Relaxed structures: Fm-3m PbS(100) on Fm-3m MgO(100)

5 cells of PbS(100) on 10 of MgO(100), with [031] along [01-2]; the film is strained by −0.4% and −0.4% in the plane and +0.4% along its normal. The learned potential PET-MAD placed the film on the substrate, for up to three pairs of terminations. DFT then relaxed up to 6 Å on each side of the interface, with the rest of the substrate held and the rest of the film rigid, and the same atoms of each slab alone.

The interface (90 Mg, 90 O, 40 Pb and 40 S atoms), relaxed in r2SCAN+rVV10:
260
Lattice="2.9591 8.8772 0 -8.8772 2.9591 0 0 0 53.76" pbc="T T F"
O -4.441 1.479 6.585
O -1.482 1.479 6.585
Mg -5.921 2.959 6.601
Mg -2.962 2.959 6.601
Mg -0.003 2.959 6.601
O -7.4 4.438 6.585
O -4.441 4.438 6.585
O -1.482 4.438 6.585
O 1.477 4.438 6.585
Mg -5.921 5.918 6.601
Mg -2.962 5.918 6.601
Mg -0.003 5.918 6.601
O -4.441 7.397 6.585
O -1.482 7.397 6.585
O 1.477 7.397 6.585
Mg -5.921 8.877 6.601
Mg -2.962 8.877 6.601
Mg -0.003 8.877 6.601
Mg 2.956 8.877 6.601
O -4.441 10.357 6.585
Mg -4.441 1.479 8.689
Mg -1.482 1.479 8.689
O -5.921 2.959 8.708
O -2.962 2.959 8.708
O -0.003 2.958 8.708
Mg -7.4 4.439 8.689
Mg -4.441 4.439 8.689
Mg -1.482 4.439 8.689
Mg 1.477 4.439 8.689
O -5.921 5.918 8.708
O -2.962 5.918 8.708
O -0.003 5.918 8.708
Mg -4.441 7.397 8.689
Mg -1.482 7.397 8.689
Mg 1.477 7.397 8.689
O -5.921 8.877 8.708
O -2.962 8.877 8.708
O -0.003 8.877 8.708
O 2.956 8.877 8.708
Mg -4.441 10.357 8.689
O -1.481 1.479 10.801
Mg -5.92 2.959 10.784
Mg -2.961 2.959 10.784
Mg -0.002 2.959 10.784
O -7.399 4.438 10.801
O -4.44 4.438 10.801
O -1.481 4.438 10.801
O 1.478 4.438 10.801
Mg -5.92 5.918 10.784
Mg -2.961 5.918 10.784
Mg -0.002 5.918 10.784
O -4.44 7.397 10.801
O -1.481 7.397 10.801
O 1.478 7.397 10.801
Mg -5.92 8.877 10.784
Mg -2.961 8.877 10.784
Mg -0.002 8.877 10.784
Mg 2.957 8.877 10.784
O -4.44 10.356 10.801
O -1.481 10.356 10.801
O 0 0 12.884
Mg -4.439 1.48 12.884
Mg -1.48 1.48 12.884
O -5.918 2.959 12.884
O -2.959 2.959 12.884
O 0 2.959 12.884
Mg -7.398 4.439 12.884
Mg -4.439 4.439 12.884
Mg -1.48 4.439 12.884
Mg 1.48 4.439 12.884
O -5.918 5.918 12.884
O -2.959 5.918 12.884
O 0 5.918 12.884
Mg -4.439 7.398 12.884
Mg -1.479 7.398 12.884
Mg 1.48 7.398 12.884
O -5.918 8.877 12.884
O -2.959 8.877 12.884
O 0 8.877 12.884
Mg -4.439 10.357 12.884
Mg 0 0 14.976
O -4.439 1.48 14.976
O -1.48 1.48 14.976
Mg -5.918 2.959 14.976
Mg -2.959 2.959 14.976
Mg 0 2.959 14.976
O -7.398 4.439 14.976
O -4.439 4.439 14.976
O -1.48 4.439 14.976
O 1.48 4.439 14.976
Mg -5.918 5.918 14.976
Mg -2.959 5.918 14.976
Mg 0 5.918 14.976
O -4.439 7.398 14.976
O -1.479 7.398 14.976
O 1.48 7.398 14.976
Mg -5.918 8.877 14.976
Mg -2.959 8.877 14.976
Mg 0 8.877 14.976
O -4.439 10.357 14.976
O 0 0 17.068
Mg -4.439 1.479 17.068
Mg -1.48 1.48 17.068
O -5.918 2.959 17.068
O -2.959 2.959 17.068
O 0 2.959 17.068
Mg -7.398 4.439 17.068
Mg -4.439 4.439 17.068
Mg -1.48 4.439 17.068
Mg 1.48 4.439 17.068
O -5.918 5.918 17.068
O -2.959 5.918 17.068
O 0 5.918 17.068
Mg -4.439 7.398 17.068
Mg -1.479 7.398 17.068
Mg 1.48 7.398 17.068
O -5.918 8.877 17.068
O -2.959 8.877 17.068
O 0 8.877 17.068
Mg -4.439 10.357 17.068
O -1.479 1.471 19.172
Mg -5.925 2.954 19.16
Mg -2.954 2.952 19.16
Mg 0 2.959 19.169
O -7.406 4.437 19.164
O -4.439 4.438 19.151
O -1.472 4.44 19.164
O 1.478 4.447 19.171
Mg -5.923 5.925 19.159
Mg -2.952 5.923 19.159
Mg 0.006 5.922 19.174
O -4.44 7.406 19.163
O -1.471 7.399 19.172
O 1.48 7.398 19.181
Mg -5.922 8.884 19.174
Mg -2.959 8.877 19.169
Mg 0.004 8.871 19.175
Mg 2.953 8.874 19.174
O -1.478 10.349 19.165
O -4.447 10.356 19.172
O -2.957 2.946 21.231
O -5.93 2.956 21.23
Mg -4.439 4.438 21.214
O -5.921 5.93 21.227
O -2.946 5.92 21.228
Mg -1.485 1.465 21.29
O -0.001 2.959 21.265
Mg -7.408 4.44 21.257
Mg -1.47 4.436 21.257
Mg 1.485 4.453 21.285
O 0.015 5.924 21.308
Mg -4.436 7.407 21.254
Mg -1.465 7.393 21.287
Mg 1.48 7.399 21.318
O -5.923 8.893 21.307
O -2.958 8.877 21.265
O 0.006 8.863 21.311
O 2.944 8.872 21.31
Mg -1.481 10.347 21.259
Mg -4.452 10.362 21.288
Mg -5.902 2.99 23.286
Mg -2.991 2.977 23.289
Mg 0.002 2.961 23.345
O -4.44 4.44 23.263
O -1.506 4.417 23.348
O -7.371 4.462 23.348
Mg -5.888 5.903 23.28
Mg -2.976 5.888 23.283
O -4.416 7.371 23.343
Mg -2.96 8.875 23.345
O -4.462 1.506 23.353
O -1.499 1.502 23.427
O -7.376 7.377 23.413
O -1.501 7.376 23.419
O -4.417 10.376 23.421
Mg -8.847 3.005 23.472
Mg -0.027 5.87 23.463
Mg -5.871 8.846 23.46
Mg -0.047 8.904 23.475
O 1.481 7.395 23.602
Pb -2.019 2.595 26.427
S -8.567 3.782 26.406
S -0.251 5.022 26.409
Pb -6.797 6.199 26.431
Pb -2.61 6.791 26.431
Pb 1.503 7.365 26.354
S -5.027 8.565 26.411
S -0.83 9.122 26.403
Pb -3.25 10.889 26.43
S -4.407 4.4 26.464
S -2.024 2.623 29.227
Pb -4.409 4.4 29.229
S -6.791 6.18 29.22
S -2.632 6.785 29.223
S -3.225 10.895 29.224
Pb -8.562 3.783 29.265
Pb -0.255 5.021 29.264
S 1.51 7.362 29.334
Pb -5.025 8.559 29.262
Pb -0.832 9.123 29.264
Pb -2.041 2.626 32.319
S -8.55 3.809 32.319
S -4.408 4.401 32.319
S -0.265 4.993 32.319
Pb -6.775 6.177 32.319
Pb -2.632 6.768 32.319
Pb 1.51 7.36 32.319
S -5 8.544 32.319
S -0.857 9.136 32.319
Pb -3.224 10.911 32.319
S -2.041 2.626 35.301
Pb -8.55 3.809 35.301
Pb -4.408 4.401 35.301
Pb -0.265 4.993 35.301
S -6.775 6.177 35.301
S -2.632 6.768 35.301
S 1.51 7.36 35.301
Pb -5 8.544 35.301
Pb -0.857 9.136 35.301
S -3.224 10.911 35.301
Pb -2.041 2.626 38.284
S -8.55 3.809 38.284
S -4.408 4.401 38.284
S -0.265 4.993 38.284
Pb -6.775 6.177 38.284
Pb -2.632 6.768 38.284
Pb 1.51 7.36 38.284
S -5 8.544 38.284
S -0.857 9.136 38.284
Pb -3.224 10.911 38.284
S -2.041 2.626 41.267
Pb -8.55 3.809 41.267
Pb -4.408 4.401 41.267
Pb -0.265 4.993 41.267
S -6.775 6.177 41.267
S -2.632 6.768 41.267
S 1.51 7.36 41.267
Pb -5 8.544 41.267
Pb -0.857 9.136 41.267
S -3.224 10.911 41.267
Pb -2.039 2.623 44.376
S -8.546 3.806 44.42
S -4.403 4.398 44.42
S -0.26 4.99 44.42
Pb -6.773 6.174 44.376
Pb -2.63 6.766 44.376
Pb 1.512 7.358 44.376
S -4.995 8.541 44.42
S -0.852 9.133 44.42
Pb -3.222 10.909 44.376
S -2.036 2.623 47.151
Pb -8.545 3.805 47.205
Pb -4.403 4.397 47.205
Pb -0.26 4.989 47.205
S -6.77 6.174 47.151
S -2.628 6.766 47.151
S 1.515 7.357 47.151
Pb -4.994 8.54 47.205
Pb -0.852 9.132 47.205
S -3.219 10.908 47.151

The strained slab of Fm-3m PbS(100) alone (40 Pb and 40 S atoms), relaxed in r2SCAN+rVV10:
80
Lattice="2.9591 8.8772 0 -8.8772 2.9591 0 0 0 34.56" pbc="T T F"
Pb -2.041 2.619 6.868
S -8.551 3.807 6.919
S -4.408 4.399 6.919
S -0.265 4.991 6.919
Pb -6.776 6.17 6.868
Pb -2.633 6.761 6.868
Pb 1.51 7.353 6.868
S -5 8.542 6.919
S -0.857 9.133 6.919
Pb -3.225 10.904 6.868
S -2.04 2.623 9.649
S -6.775 6.174 9.649
S -2.632 6.766 9.649
S 1.511 7.358 9.649
S -3.224 10.908 9.649
Pb -8.552 3.808 9.695
Pb -4.41 4.399 9.695
Pb -0.267 4.991 9.695
Pb -5.002 8.542 9.695
Pb -0.859 9.134 9.695
Pb -2.046 2.625 12.806
S -8.556 3.808 12.806
S -4.413 4.4 12.806
S -0.27 4.992 12.806
Pb -6.78 6.176 12.806
Pb -2.638 6.767 12.806
Pb 1.505 7.359 12.806
S -5.005 8.543 12.806
S -0.862 9.135 12.806
Pb -3.229 10.91 12.806
S -2.046 2.625 15.789
Pb -8.556 3.808 15.789
Pb -4.413 4.4 15.789
Pb -0.27 4.992 15.789
S -6.78 6.176 15.789
S -2.638 6.767 15.789
S 1.505 7.359 15.789
Pb -5.005 8.543 15.789
Pb -0.862 9.135 15.789
S -3.229 10.91 15.789
Pb -2.046 2.625 18.771
S -8.556 3.808 18.771
S -4.413 4.4 18.771
S -0.27 4.992 18.771
Pb -6.78 6.176 18.771
Pb -2.638 6.767 18.771
Pb 1.505 7.359 18.771
S -5.005 8.543 18.771
S -0.862 9.135 18.771
Pb -3.229 10.91 18.771
S -2.046 2.625 21.754
Pb -8.556 3.808 21.754
Pb -4.413 4.4 21.754
Pb -0.27 4.992 21.754
S -6.78 6.176 21.754
S -2.638 6.767 21.754
S 1.505 7.359 21.754
Pb -5.005 8.543 21.754
Pb -0.862 9.135 21.754
S -3.229 10.91 21.754
Pb -2.044 2.622 24.863
S -8.551 3.805 24.907
S -4.408 4.397 24.907
S -0.266 4.989 24.907
Pb -6.778 6.173 24.863
Pb -2.636 6.765 24.863
Pb 1.507 7.357 24.863
S -5 8.54 24.907
S -0.857 9.132 24.907
Pb -3.227 10.908 24.863
S -2.041 2.622 27.639
S -6.776 6.173 27.639
S -2.633 6.764 27.639
S 1.51 7.356 27.639
S -3.225 10.907 27.639
Pb -8.55 3.804 27.692
Pb -4.408 4.396 27.692
Pb -0.265 4.988 27.692
Pb -5 8.539 27.692
Pb -0.857 9.131 27.692
